Relaxed structures from a DFT study of an adlayer of (CH3)3CN on Al-terminated Al3Ta(110)

They can include metastable forms and reference structures, such as a clean host or a free molecule. Learned potentials proposed many of the starting structures, and made any amorphous part.

A slab (Al66C20H45N5Ta18), relaxed in rev-vdW-DF2 with the first 48 atoms held:
154
Lattice="10.8783 0 0 -2.7196 12.8247 0 0 0 27.5" pbc="T T F"
Al 1.36 2.138 6
Al 4.079 2.138 6
Al 6.799 2.138 6
Al 9.518 2.138 6
Al -1.36 6.412 6
Al 1.36 6.412 6
Al 4.079 6.412 6
Al 6.799 6.412 6
Al -1.36 10.687 6
Al 1.36 10.687 6
Al 4.079 10.687 6
Al 6.799 10.687 6
Al 0 0 7.36
Ta 2.72 0 7.36
Al 5.439 0 7.36
Ta 8.159 0 7.36
Ta 0 4.275 7.36
Al 2.72 4.275 7.36
Ta 5.439 4.275 7.36
Al 8.159 4.275 7.36
Al 0 8.55 7.36
Ta 2.72 8.55 7.36
Al 5.439 8.55 7.36
Ta 8.159 8.55 7.36
Al 1.36 2.138 8.72
Al 4.079 2.138 8.72
Al 6.799 2.138 8.72
Al 9.518 2.138 8.72
Al -1.36 6.412 8.72
Al 1.36 6.412 8.72
Al 4.079 6.412 8.72
Al 6.799 6.412 8.72
Al -1.36 10.687 8.72
Al 1.36 10.687 8.72
Al 4.079 10.687 8.72
Al 6.799 10.687 8.72
Ta 0 0 10.079
Al 2.72 0 10.079
Ta 5.439 0 10.079
Al 8.159 0 10.079
Al 0 4.275 10.079
Ta 2.72 4.275 10.079
Al 5.439 4.275 10.079
Ta 8.159 4.275 10.079
Ta 0 8.55 10.079
Al 2.72 8.55 10.079
Ta 5.439 8.55 10.079
Al 8.159 8.55 10.079
Al 1.372 2.133 11.428
Al 4.075 2.138 11.436
Al 6.79 2.141 11.395
Al 9.528 2.136 11.373
Al -1.361 6.412 11.419
Al 1.353 6.408 11.425
Al 4.082 6.412 11.44
Al 6.792 6.414 11.405
Al 4.077 10.701 11.431
Al 6.804 10.704 11.436
Al -1.348 10.697 11.466
Al 1.352 10.695 11.46
Ta 8.158 8.573 12.744
Ta 2.727 0.036 12.791
Ta -0.02 4.277 12.841
Ta 5.444 4.294 12.843
Ta 2.719 8.55 12.752
Al 5.439 8.58 12.838
Al 2.717 4.314 12.913
Al 0 8.582 12.896
Ta 5.443 12.799 12.873
Al 8.147 4.298 12.951
Al -2.694 12.787 12.984
Al 2.709 12.809 12.983
Al 6.825 2.146 14.009
Al 9.488 2.129 13.963
Al 6.872 6.498 14.004
Al 9.425 6.47 14.04
Al 1.294 2.168 14.06
Al 4.166 2.199 14.075
Al 1.372 6.432 14.082
Al 3.977 6.523 14.112
Al 3.966 10.609 14.072
Al 6.917 10.607 14.094
Al -1.278 10.684 14.288
Al 1.331 10.693 14.251
N -0.085 5.567 14.922
N 5.434 11.384 14.937
N 5.453 5.932 15.039
N 2.73 1.545 15.05
N 0.054 10.491 15.598
H 0.682 7.9 15.994
H 9.217 3.562 16.105
H 0.008 2.94 16.217
H 7.322 4.469 16.245
H 1.496 12.356 16.174
H 7.065 0.751 16.299
H 1.912 4.614 16.294
H 8.836 0.909 16.395
H 4.972 1.14 16.389
C -0.156 5.125 16.365
C 5.41 11.674 16.419
H -1.123 12.215 16.426
C 2.826 1.177 16.489
C 5.65 5.838 16.517
H 7.357 7.243 16.475
H -1.862 8.872 16.486
H 2.039 8.902 16.524
H 0.684 0.925 16.585
C -0.683 3.705 16.593
H 3.29 11.237 16.638
H 7.571 11.703 16.586
C 4.159 0.473 16.731
H 5.797 3.678 16.659
C 7.972 0.332 16.758
H 5.777 7.986 16.77
C 1.021 8.575 16.791
C 1.589 0.377 16.9
C 6.42 4.561 16.867
H 3.699 5.004 16.889
C 1.249 5.217 16.927
H 8.735 5.819 16.868
H 1.609 6.249 16.914
H -0.907 7.085 16.942
C 0.092 9.78 16.895
H 4.351 9.818 16.863
H 6.833 10.1 16.887
H 3.629 3.125 17.032
C 6.396 7.101 16.989
C 6.714 11.183 17.042
C -1.106 6.035 17.144
H 3.772 6.776 17.064
C 4.251 10.899 17.055
C 4.313 5.832 17.245
C -1.334 9.392 17.302
C 2.857 2.424 17.375
H 1.887 2.922 17.381
H -1.89 10.307 17.536
H 10.06 3.534 17.674
H 1.068 8.025 17.743
H 4.329 0.272 17.797
H 7.901 0.463 17.851
H 6.716 4.543 17.929
H 1.701 10.864 17.94
H 1.53 0.254 17.994
H 1.316 4.849 17.963
H 6.588 7.069 18.074
C 0.651 10.594 18.088
H 4.216 11.052 18.146
H 6.742 11.377 18.127
H -1.008 5.866 18.23
H -1.349 8.758 18.203
H 4.45 5.72 18.333
H 0.072 11.5 18.286
H 3.094 2.137 18.413
H 0.597 9.959 18.988

A slab (Al66C20H45N5Ta18), relaxed in rev-vdW-DF2 with the first 48 atoms held:
154
Lattice="10.8783 0 0 -2.7196 12.8247 0 0 0 27.5" pbc="T T F"
Al 1.36 2.138 6
Al 4.079 2.138 6
Al 6.799 2.138 6
Al 9.518 2.138 6
Al -1.36 6.412 6
Al 1.36 6.412 6
Al 4.079 6.412 6
Al 6.799 6.412 6
Al -1.36 10.687 6
Al 1.36 10.687 6
Al 4.079 10.687 6
Al 6.799 10.687 6
Al 0 0 7.36
Ta 2.72 0 7.36
Al 5.439 0 7.36
Ta 8.159 0 7.36
Ta 0 4.275 7.36
Al 2.72 4.275 7.36
Ta 5.439 4.275 7.36
Al 8.159 4.275 7.36
Al 0 8.55 7.36
Ta 2.72 8.55 7.36
Al 5.439 8.55 7.36
Ta 8.159 8.55 7.36
Al 1.36 2.138 8.72
Al 4.079 2.138 8.72
Al 6.799 2.138 8.72
Al 9.518 2.138 8.72
Al -1.36 6.412 8.72
Al 1.36 6.412 8.72
Al 4.079 6.412 8.72
Al 6.799 6.412 8.72
Al -1.36 10.687 8.72
Al 1.36 10.687 8.72
Al 4.079 10.687 8.72
Al 6.799 10.687 8.72
Ta 0 0 10.079
Al 2.72 0 10.079
Ta 5.439 0 10.079
Al 8.159 0 10.079
Al 0 4.275 10.079
Ta 2.72 4.275 10.079
Al 5.439 4.275 10.079
Ta 8.159 4.275 10.079
Ta 0 8.55 10.079
Al 2.72 8.55 10.079
Ta 5.439 8.55 10.079
Al 8.159 8.55 10.079
Al 1.35 2.137 11.444
Al 4.071 2.136 11.379
Al 6.808 2.133 11.401
Al 4.075 6.395 11.43
Al 6.802 6.4 11.434
Al -1.355 10.692 11.428
Al 1.359 10.69 11.415
Al 4.084 10.691 11.399
Al 6.795 10.691 11.434
Al 9.523 2.132 11.464
Al -1.358 6.407 11.46
Al 1.352 6.402 11.456
Ta -0.003 4.258 12.745
Ta 2.716 8.53 12.74
Ta 2.743 -0.001 12.836
Al 5.436 8.528 12.841
Ta 8.152 8.556 12.758
Ta 5.439 4.302 12.886
Al -0.006 8.516 12.893
Al 2.727 12.809 12.939
Ta 5.431 12.802 12.855
Al 8.163 12.796 12.904
Al 2.686 4.287 12.993
Al 8.187 4.269 13.004
Al 4.109 2.14 13.976
Al 6.79 2.128 14.021
Al 1.441 10.633 14.032
Al 3.982 10.601 13.984
Al 1.397 2.08 14.134
Al 3.942 6.498 14.071
Al 6.921 6.5 14.073
Al 6.888 10.604 14.09
Al -1.386 10.681 14.093
Al 9.489 2.052 14.181
Al -1.333 6.375 14.261
Al 1.286 6.398 14.262
N 5.432 5.72 14.887
N 5.395 11.33 14.918
N 0.078 11.518 14.936
N 0.028 2.299 15.37
N -0.034 6.547 15.58
H -0.575 9.147 15.988
H 4.348 0.729 16.093
H 3.435 12.723 16.075
H 6.751 3.724 16.245
H 9.409 4.351 16.242
H 2.658 1.281 16.258
H 4.242 3.625 16.272
H 1.064 4.678 16.269
H 3.288 5.121 16.421
C 5.428 5.432 16.359
C 5.232 11.534 16.391
C 0.183 11.937 16.384
H 7.596 0.848 16.476
H 7.579 5.277 16.527
H 1.914 8.155 16.508
H 8.918 8.197 16.548
H 3.705 9.942 16.542
H -1.868 12.512 16.469
H 7.087 12.585 16.487
C 3.392 0.545 16.607
H 2.093 3.254 16.633
H 8.733 2.768 16.739
C -0.002 2.852 16.747
C 4.209 4.617 16.75
C 4.34 12.738 16.698
C 6.683 4.687 16.775
H 4.475 7.339 16.823
H 6.261 7.392 16.822
C -0.924 8.486 16.792
H 5.376 9.426 16.827
H 2.199 11.254 16.774
C 9.521 3.513 16.942
C 1.18 3.797 16.913
C -0.045 7.242 16.882
H 0.981 9.982 16.95
H -1.592 10.805 16.886
H 7.208 10.851 16.908
C 4.662 10.242 16.998
C -1.201 11.821 16.994
C 6.592 11.758 17.011
C 5.384 6.779 17.094
C 1.182 11.039 17.118
C 1.399 7.578 17.293
H 1.961 6.644 17.447
H 3.554 0.717 17.684
H -0.932 9.038 17.744
H 4.154 4.476 17.841
H 9.174 6.153 17.804
H 4.041 12.752 17.759
H 10.238 1.06 17.863
H 1.123 1.341 17.878
C 0.141 1.822 17.885
H 6.69 4.492 17.859
H 9.369 3.876 17.967
H 1.31 4.125 17.956
C -0.663 6.42 18.032
H 4.505 10.347 18.084
H 6.522 11.999 18.084
H -1.208 12.072 18.067
H -0.1 5.509 18.246
H 5.389 6.636 18.186
H 1.435 8.15 18.234
H 1.152 11.227 18.204
H 0.049 2.367 18.838
H -0.669 7.037 18.946

A slab (Al66C24H54N6Ta18), relaxed in rev-vdW-DF2 with the first 48 atoms held:
168
Lattice="10.8783 0 0 -2.7196 12.8247 0 0 0 27.5" pbc="T T F"
Al 1.36 2.138 6
Al 4.079 2.138 6
Al 6.799 2.138 6
Al 9.518 2.138 6
Al -1.36 6.412 6
Al 1.36 6.412 6
Al 4.079 6.412 6
Al 6.799 6.412 6
Al -1.36 10.687 6
Al 1.36 10.687 6
Al 4.079 10.687 6
Al 6.799 10.687 6
Al 0 0 7.36
Ta 2.72 0 7.36
Al 5.439 0 7.36
Ta 8.159 0 7.36
Ta 0 4.275 7.36
Al 2.72 4.275 7.36
Ta 5.439 4.275 7.36
Al 8.159 4.275 7.36
Al 0 8.55 7.36
Ta 2.72 8.55 7.36
Al 5.439 8.55 7.36
Ta 8.159 8.55 7.36
Al 1.36 2.138 8.72
Al 4.079 2.138 8.72
Al 6.799 2.138 8.72
Al 9.518 2.138 8.72
Al -1.36 6.412 8.72
Al 1.36 6.412 8.72
Al 4.079 6.412 8.72
Al 6.799 6.412 8.72
Al -1.36 10.687 8.72
Al 1.36 10.687 8.72
Al 4.079 10.687 8.72
Al 6.799 10.687 8.72
Ta 0 0 10.079
Al 2.72 0 10.079
Ta 5.439 0 10.079
Al 8.159 0 10.079
Al 0 4.275 10.079
Ta 2.72 4.275 10.079
Al 5.439 4.275 10.079
Ta 8.159 4.275 10.079
Ta 0 8.55 10.079
Al 2.72 8.55 10.079
Ta 5.439 8.55 10.079
Al 8.159 8.55 10.079
Al 1.359 2.125 11.424
Al 4.079 2.127 11.415
Al 6.798 2.125 11.424
Al 9.518 2.127 11.415
Al 1.359 6.402 11.415
Al 4.078 6.4 11.424
Al 6.799 6.402 11.415
Al 9.517 6.4 11.424
Al -1.36 10.677 11.415
Al 1.358 10.675 11.424
Al 4.079 10.677 11.415
Al 6.798 10.675 11.424
Ta 0 4.256 12.822
Ta 5.439 4.256 12.822
Ta 2.719 8.53 12.822
Ta 8.158 8.531 12.822
Ta 0 12.806 12.822
Ta 5.439 12.805 12.822
Al 2.722 4.251 12.912
Al 8.161 4.251 12.912
Al 0.002 8.526 12.912
Al 5.441 8.526 12.912
Al 2.722 12.801 12.912
Al 8.161 12.801 12.912
Al 4.037 2.104 14.047
Al 9.477 2.104 14.047
Al 1.318 6.379 14.047
Al 6.757 6.379 14.046
Al -1.401 10.654 14.046
Al 4.038 10.653 14.047
Al 1.424 2.114 14.071
Al 6.863 2.114 14.071
Al -1.296 6.389 14.07
Al 4.144 6.389 14.071
Al 1.424 10.664 14.07
Al 6.863 10.664 14.071
N 0.005 2.789 15.064
N 5.444 2.79 15.063
N 2.724 7.065 15.063
N 8.164 7.066 15.062
N 0.005 11.341 15.063
N 5.444 11.339 15.064
H 2.936 1.103 15.992
H 8.376 1.101 15.991
H 0.217 5.375 15.991
H 5.656 5.377 15.991
H 2.936 9.652 15.991
H 8.374 9.653 15.991
H 0.833 0.13 16.098
H 6.272 0.129 16.098
H 3.552 4.404 16.098
H 8.991 4.403 16.098
H 0.832 8.679 16.098
H 6.271 8.679 16.098
H 4.444 0.208 16.221
H 9.883 0.206 16.223
H 1.725 4.481 16.222
H 7.164 4.482 16.221
H -0.996 8.759 16.221
H 4.443 8.758 16.223
C -0.08 3.32 16.458
C 5.359 3.32 16.457
C 2.639 7.595 16.458
C 8.078 7.596 16.457
C -0.08 11.87 16.457
C 5.359 11.87 16.458
C 3.424 0.327 16.595
C 8.864 0.327 16.596
C 0.705 4.601 16.596
C 6.144 4.602 16.595
C 3.423 8.877 16.596
C 8.862 8.878 16.595
H 3.276 2.759 16.715
H 8.715 2.759 16.716
H 0.556 7.033 16.713
H 5.995 7.033 16.712
H -2.163 11.309 16.711
H 3.276 11.309 16.713
C 3.917 3.639 16.797
C 9.356 3.639 16.797
C 1.196 7.913 16.796
C 6.635 7.913 16.795
C -1.523 12.189 16.795
C 3.916 12.188 16.796
H 1.516 2.094 17.321
H 6.955 2.094 17.319
H -1.204 6.369 17.317
H 4.235 6.369 17.32
H 1.515 10.644 17.319
H 6.954 10.644 17.322
C 0.476 2.367 17.528
C 5.915 2.368 17.526
C 3.195 6.643 17.527
C 8.634 6.643 17.525
C 0.475 10.918 17.526
C 5.914 10.917 17.527
H 3.448 0.66 17.644
H 8.886 0.66 17.644
H -0.115 1.458 17.621
H 5.325 1.458 17.619
H 0.729 4.935 17.644
H 6.169 4.935 17.643
H 2.604 5.733 17.62
H 8.044 5.734 17.619
H 3.446 9.211 17.644
H 8.886 9.211 17.644
H -0.115 10.008 17.618
H 5.324 10.007 17.62
H 3.827 4.026 17.822
H 9.266 4.026 17.823
H 1.105 8.298 17.822
H 6.544 8.298 17.822
H -1.614 12.573 17.822
H 3.825 12.574 17.822
H 0.453 2.881 18.503
H 5.893 2.881 18.501
H 3.174 7.156 18.502
H 8.614 7.156 18.5
H 0.453 11.431 18.501
H 5.891 11.431 18.502

A slab (Al66C24H54N6Ta18), relaxed in rev-vdW-DF2 with the first 48 atoms held:
168
Lattice="10.8783 0 0 -2.7196 12.8247 0 0 0 27.5" pbc="T T F"
Al 1.36 2.138 6
Al 4.079 2.138 6
Al 6.799 2.138 6
Al 9.518 2.138 6
Al -1.36 6.412 6
Al 1.36 6.412 6
Al 4.079 6.412 6
Al 6.799 6.412 6
Al -1.36 10.687 6
Al 1.36 10.687 6
Al 4.079 10.687 6
Al 6.799 10.687 6
Al 0 0 7.36
Ta 2.72 0 7.36
Al 5.439 0 7.36
Ta 8.159 0 7.36
Ta 0 4.275 7.36
Al 2.72 4.275 7.36
Ta 5.439 4.275 7.36
Al 8.159 4.275 7.36
Al 0 8.55 7.36
Ta 2.72 8.55 7.36
Al 5.439 8.55 7.36
Ta 8.159 8.55 7.36
Al 1.36 2.138 8.72
Al 4.079 2.138 8.72
Al 6.799 2.138 8.72
Al 9.518 2.138 8.72
Al -1.36 6.412 8.72
Al 1.36 6.412 8.72
Al 4.079 6.412 8.72
Al 6.799 6.412 8.72
Al -1.36 10.687 8.72
Al 1.36 10.687 8.72
Al 4.079 10.687 8.72
Al 6.799 10.687 8.72
Ta 0 0 10.079
Al 2.72 0 10.079
Ta 5.439 0 10.079
Al 8.159 0 10.079
Al 0 4.275 10.079
Ta 2.72 4.275 10.079
Al 5.439 4.275 10.079
Ta 8.159 4.275 10.079
Ta 0 8.55 10.079
Al 2.72 8.55 10.079
Ta 5.439 8.55 10.079
Al 8.159 8.55 10.079
Al 1.357 2.12 11.437
Al 4.078 2.125 11.416
Al 6.794 2.127 11.415
Al 9.517 2.128 11.384
Al 1.355 6.401 11.406
Al 4.075 6.399 11.415
Al 6.798 6.407 11.411
Al 9.515 6.404 11.426
Al -1.355 10.676 11.441
Al 1.364 10.677 11.408
Al 4.082 10.672 11.43
Al 6.804 10.674 11.425
Ta -0.016 4.246 12.837
Ta 5.433 4.26 12.816
Ta 2.718 8.519 12.828
Ta 8.162 8.543 12.837
Ta 0.015 12.807 12.845
Ta 5.443 12.81 12.806
Al 2.715 4.239 12.905
Al 8.146 4.264 12.897
Al -0.004 8.53 12.909
Al 5.441 8.535 12.912
Al -2.707 12.782 12.921
Al 2.733 12.796 12.907
Al 9.458 2.079 13.967
Al 1.297 6.352 14.014
Al 4.143 6.392 14.046
Al 6.747 6.389 14.04
Al 1.434 10.621 14.023
Al 1.411 2.116 14.099
Al 4.042 2.116 14.05
Al 6.838 2.118 14.067
Al -1.314 6.404 14.077
Al 4.055 10.65 14.11
Al -1.375 10.681 14.125
Al 6.842 10.655 14.085
N -0.061 2.839 14.992
N 2.704 7.089 14.988
N 5.448 2.775 15.115
N 8.138 7.106 15.06
N 0.088 11.35 15.091
N 5.447 11.222 15.206
H 4.558 0.643 15.887
H 8.875 4.609 15.853
H 8.604 0.988 15.976
H 3.249 3.913 16.024
H 5.169 5.407 16.034
H 0.761 8.661 15.965
H 8.545 9.694 16.02
H 2.534 11.854 16.033
H 1.88 0.815 16.106
H 0.41 5.258 16.09
H 6.262 8.841 16.053
H 8.377 2.94 16.162
H 6.809 4.769 16.221
H 2.871 9.674 16.162
H 7.725 12.092 16.201
H 6.913 0.547 16.259
H 4.346 8.713 16.344
C -0.365 3.287 16.387
C 2.532 7.553 16.393
C 8.02 7.646 16.449
H -0.959 8.642 16.362
C 0.403 11.901 16.448
C 5.251 3.311 16.504
C 9.065 3.732 16.487
H 0.432 6.984 16.454
C 1.781 12.537 16.461
C 7.937 0.413 16.625
C 5.79 4.721 16.621
H 5.9 7.194 16.625
C 1.07 7.854 16.644
C 8.893 8.861 16.643
C 5.62 11.784 16.583
C 6.582 8.044 16.741
C 3.311 8.81 16.678
H 3.352 2.304 16.798
C 3.761 3.323 16.8
H 1.562 4.095 16.77
C 0.526 4.431 16.799
C 2.094 0.087 16.901
C 7.08 11.681 16.994
H 10.391 1.212 17.055
H 2.61 5.537 17.227
H 7.352 10.639 17.175
H -1.557 12.413 17.175
C -0.127 2.173 17.415
H 9.509 6.325 17.362
C 3.011 6.526 17.427
H 8.818 3.985 17.526
H 4.104 6.469 17.451
C 8.477 6.653 17.534
H 1.312 10.184 17.462
H 2.071 12.74 17.5
H 8.012 0.806 17.648
H 0.939 2.086 17.646
H 7.02 2.631 17.615
H 7.832 5.778 17.598
H -0.46 10.266 17.637
C 0.456 10.852 17.573
H 3.753 11.147 17.566
H 5.666 1.486 17.686
C 5.933 2.54 17.652
H 5.791 5.06 17.668
H 0.89 8.17 17.681
H 8.863 9.18 17.696
C 4.834 11.094 17.711
H 2.454 0.627 17.791
H 3.552 3.768 17.785
H 0.297 4.785 17.817
H 6.484 8.413 17.775
H 3.299 9.011 17.758
H 5.137 10.053 17.839
H 7.267 12.235 17.927
H 10.228 2.412 18.356
H 2.676 6.836 18.43
H 8.446 7.16 18.512
H 0.579 11.385 18.53
H 5.6 2.996 18.598
H 5.066 11.622 18.65

A slab (Al66C24H54N6Ta18), relaxed in rev-vdW-DF2 with the first 48 atoms held:
168
Lattice="10.8783 0 0 -2.7196 12.8247 0 0 0 27.5" pbc="T T F"
Al 1.36 2.138 6
Al 4.079 2.138 6
Al 6.799 2.138 6
Al 9.518 2.138 6
Al -1.36 6.412 6
Al 1.36 6.412 6
Al 4.079 6.412 6
Al 6.799 6.412 6
Al -1.36 10.687 6
Al 1.36 10.687 6
Al 4.079 10.687 6
Al 6.799 10.687 6
Al 0 0 7.36
Ta 2.72 0 7.36
Al 5.439 0 7.36
Ta 8.159 0 7.36
Ta 0 4.275 7.36
Al 2.72 4.275 7.36
Ta 5.439 4.275 7.36
Al 8.159 4.275 7.36
Al 0 8.55 7.36
Ta 2.72 8.55 7.36
Al 5.439 8.55 7.36
Ta 8.159 8.55 7.36
Al 1.36 2.138 8.72
Al 4.079 2.138 8.72
Al 6.799 2.138 8.72
Al 9.518 2.138 8.72
Al -1.36 6.412 8.72
Al 1.36 6.412 8.72
Al 4.079 6.412 8.72
Al 6.799 6.412 8.72
Al -1.36 10.687 8.72
Al 1.36 10.687 8.72
Al 4.079 10.687 8.72
Al 6.799 10.687 8.72
Ta 0 0 10.079
Al 2.72 0 10.079
Ta 5.439 0 10.079
Al 8.159 0 10.079
Al 0 4.275 10.079
Ta 2.72 4.275 10.079
Al 5.439 4.275 10.079
Ta 8.159 4.275 10.079
Ta 0 8.55 10.079
Al 2.72 8.55 10.079
Ta 5.439 8.55 10.079
Al 8.159 8.55 10.079
Al 1.356 2.124 11.416
Al 4.079 2.133 11.412
Al 6.796 2.129 11.426
Al 9.515 2.126 11.407
Al -1.355 6.402 11.407
Al 1.363 6.397 11.43
Al 4.085 6.399 11.425
Al 6.805 6.401 11.441
Al -1.361 10.675 11.416
Al 1.355 10.678 11.416
Al 4.078 10.678 11.384
Al 6.796 10.67 11.437
Ta 0 4.245 12.827
Ta 5.443 4.268 12.837
Ta 2.724 8.536 12.807
Ta 8.175 8.532 12.845
Ta -0.005 12.81 12.816
Ta 5.424 12.796 12.836
Al 2.723 4.261 12.913
Al 8.156 4.255 12.91
Al 0.014 8.522 12.907
Al 5.452 8.508 12.921
Al 2.707 12.815 12.897
Al 8.155 12.79 12.905
Al 1.424 2.117 14.047
Al 4.028 2.115 14.041
Al 9.458 2.078 14.018
Al -1.283 6.346 14.023
Al 4.018 10.63 13.966
Al 6.846 2.129 14.077
Al 1.339 6.377 14.11
Al 4.124 6.381 14.085
Al 6.786 6.406 14.126
Al -1.397 10.666 14.05
Al 1.399 10.669 14.068
Al 6.85 10.666 14.097
N -0.013 2.808 14.996
N 5.377 11.391 14.989
N 5.42 2.832 15.06
N 8.251 7.073 15.092
N 0.008 11.327 15.115
N 2.731 6.952 15.206
H 6.144 0.319 15.855
H -0.88 9.198 15.888
H 2.464 1.137 16.035
H 8.933 4.396 15.974
H 5.832 5.42 16.021
H -0.18 7.585 16.023
H 3.186 9.539 15.977
H -2.182 12.486 16.02
H 8.505 1.012 16.09
H 3.55 4.569 16.056
H 7.317 9.356 16.105
H 4.098 0.487 16.224
H 0.166 5.399 16.155
H 5.013 7.821 16.201
H 2.943 11.473 16.181
H 1.639 4.436 16.336
H 1.49 9.111 16.257
C -0.179 3.28 16.4
C 5.307 3.372 16.449
H 7.207 4.367 16.351
C 8.569 7.626 16.448
C 5.079 11.842 16.383
H 8.599 2.721 16.466
C -0.932 8.264 16.457
C -0.189 11.864 16.503
C 3.627 12.273 16.494
C 3.078 0.446 16.622
H 3.188 2.925 16.634
C 6.184 4.587 16.64
C 2.908 7.514 16.583
C 2.512 8.97 16.625
C 9.24 3.588 16.653
C 3.872 3.774 16.745
C 0.605 4.536 16.674
H 7.001 12.695 16.688
C 8.678 0.176 16.776
H -2.098 10.871 16.784
C -1.68 11.886 16.795
C 7.54 8.635 16.904
C 4.368 7.409 16.993
H 4.986 9.77 17.068
H 4.64 6.367 17.174
H 6.612 8.134 17.189
H -0.129 1.276 17.269
H 6.796 2.05 17.361
H 1.391 2.179 17.445
C 0.299 2.26 17.44
C 5.342 10.739 17.415
C 5.764 2.379 17.533
H 9.492 5.919 17.468
H -0.638 8.463 17.496
H 3.387 12.531 17.533
H 5.119 1.504 17.596
H 7.719 5.983 17.637
C 8.629 6.578 17.575
H 1.039 6.88 17.566
H 2.589 9.364 17.648
H 6.413 10.664 17.631
H 1.574 11.181 17.623
H 3.081 0.783 17.671
H 9.064 3.907 17.69
H 6.161 4.904 17.693
C 2.121 6.827 17.712
H 0.22 10.034 17.683
C 0.486 11.089 17.654
H 8.488 0.505 17.811
H 3.777 4.147 17.778
H 0.598 4.743 17.753
H 2.423 5.786 17.842
H 7.906 9.182 17.786
H -1.89 12.327 17.781
H 4.555 7.963 17.926
H -0.009 2.596 18.444
H 4.83 10.98 18.361
H 5.734 2.885 18.511
H 8.743 7.114 18.531
H 0.147 11.542 18.599
H 2.353 7.356 18.651

A slab (Al66C24H54N6Ta18), relaxed in rev-vdW-DF2 with the first 48 atoms held:
168
Lattice="10.8783 0 0 -2.7196 12.8247 0 0 0 27.5" pbc="T T F"
Al 1.36 2.138 6
Al 4.079 2.138 6
Al 6.799 2.138 6
Al 9.518 2.138 6
Al -1.36 6.412 6
Al 1.36 6.412 6
Al 4.079 6.412 6
Al 6.799 6.412 6
Al -1.36 10.687 6
Al 1.36 10.687 6
Al 4.079 10.687 6
Al 6.799 10.687 6
Al 0 0 7.36
Ta 2.72 0 7.36
Al 5.439 0 7.36
Ta 8.159 0 7.36
Ta 0 4.275 7.36
Al 2.72 4.275 7.36
Ta 5.439 4.275 7.36
Al 8.159 4.275 7.36
Al 0 8.55 7.36
Ta 2.72 8.55 7.36
Al 5.439 8.55 7.36
Ta 8.159 8.55 7.36
Al 1.36 2.138 8.72
Al 4.079 2.138 8.72
Al 6.799 2.138 8.72
Al 9.518 2.138 8.72
Al -1.36 6.412 8.72
Al 1.36 6.412 8.72
Al 4.079 6.412 8.72
Al 6.799 6.412 8.72
Al -1.36 10.687 8.72
Al 1.36 10.687 8.72
Al 4.079 10.687 8.72
Al 6.799 10.687 8.72
Ta 0 0 10.079
Al 2.72 0 10.079
Ta 5.439 0 10.079
Al 8.159 0 10.079
Al 0 4.275 10.079
Ta 2.72 4.275 10.079
Al 5.439 4.275 10.079
Ta 8.159 4.275 10.079
Ta 0 8.55 10.079
Al 2.72 8.55 10.079
Ta 5.439 8.55 10.079
Al 8.159 8.55 10.079
Al 1.357 2.126 11.422
Al 4.078 2.128 11.423
Al 6.797 2.126 11.422
Al 9.517 2.128 11.423
Al -1.353 6.399 11.417
Al 1.366 6.398 11.436
Al 4.086 6.399 11.417
Al 6.805 6.398 11.435
Al -1.362 10.678 11.392
Al 1.355 10.675 11.42
Al 4.077 10.678 11.392
Al 6.794 10.675 11.42
Ta 0.005 4.258 12.829
Ta 5.444 4.258 12.829
Ta 2.733 8.535 12.823
Ta 8.172 8.535 12.823
Ta -0.011 12.799 12.821
Ta 5.428 12.799 12.821
Al 2.722 4.252 12.923
Al 8.161 4.252 12.923
Al 0.017 8.515 12.914
Al 5.456 8.515 12.914
Al 2.709 12.807 12.894
Al 8.148 12.807 12.894
Al -1.41 10.649 13.988
Al 4.029 10.649 13.988
Al 1.416 2.109 14.066
Al 4.017 2.092 14.066
Al 6.855 2.109 14.066
Al 9.456 2.092 14.066
Al -1.294 6.361 14.052
Al 1.351 6.401 14.117
Al 4.145 6.361 14.052
Al 6.79 6.401 14.117
Al 1.403 10.676 14.066
Al 6.843 10.676 14.066
N -0.036 11.411 15.001
N 5.403 11.411 15.001
N -0.008 2.738 15.084
N 5.431 2.738 15.085
N 2.782 7.024 15.151
N 8.221 7.024 15.15
H 0.683 0.246 15.895
H 6.123 0.247 15.896
H 0.516 5.322 16.021
H 5.956 5.322 16.022
H -0.319 8.074 16.024
H 5.122 8.071 16.024
H 3.153 9.626 15.983
H 8.589 9.626 15.984
H 2.842 1.194 16.126
H 8.281 1.194 16.126
H 1.883 4.221 16.134
H 7.322 4.22 16.135
H 3.706 4.555 16.099
H 9.145 4.554 16.099
H 1.514 9.059 16.34
H 6.95 9.057 16.342
H -2.397 11.393 16.346
H 3.042 11.393 16.346
H 4.279 0.2 16.378
H 9.718 0.201 16.378
C -0.282 11.914 16.387
C 5.158 11.915 16.387
C -0.029 3.298 16.462
C 5.409 3.298 16.462
C 3.054 7.57 16.522
C 8.493 7.57 16.522
C 0.915 4.462 16.571
C 6.354 4.461 16.571
C 2.563 8.988 16.647
C 8 8.988 16.648
C -1.751 12.249 16.566
C 3.689 12.249 16.566
C 3.242 0.338 16.685
C 8.682 0.338 16.685
H 3.297 2.974 16.828
H 8.737 2.973 16.829
C 4.026 3.791 16.823
C 9.465 3.791 16.823
C -0.889 7.545 16.806
C 4.551 7.543 16.806
H -0.546 6.507 16.862
H 4.893 6.506 16.863
H -0.287 9.897 17.234
H 5.152 9.898 17.235
H 1.42 1.954 17.416
H 6.858 1.954 17.418
C 0.104 10.89 17.463
C 5.543 10.891 17.463
C 0.401 2.32 17.57
C 5.839 2.319 17.57
H 1.039 4.74 17.621
H 6.478 4.739 17.622
H 1.314 6.846 17.639
H 6.753 6.844 17.639
H 1.19 10.831 17.577
H 6.63 10.831 17.577
H -1.95 12.549 17.603
H 3.489 12.549 17.603
H -0.277 1.472 17.661
H 5.161 1.471 17.66
H 2.736 5.771 17.733
H 8.176 5.771 17.732
C 2.404 6.808 17.686
C 7.843 6.807 17.686
H 2.667 9.356 17.68
H 8.105 9.354 17.68
H 3.208 0.578 17.76
H 8.648 0.579 17.76
H 4.029 4.24 17.829
H 9.47 4.24 17.829
H -0.669 8.012 17.778
H 4.771 8.012 17.778
H -0.312 11.208 18.433
H 5.128 11.209 18.433
H 0.385 2.86 18.53
H 5.821 2.86 18.53
H 2.711 7.298 18.625
H 8.15 7.296 18.625
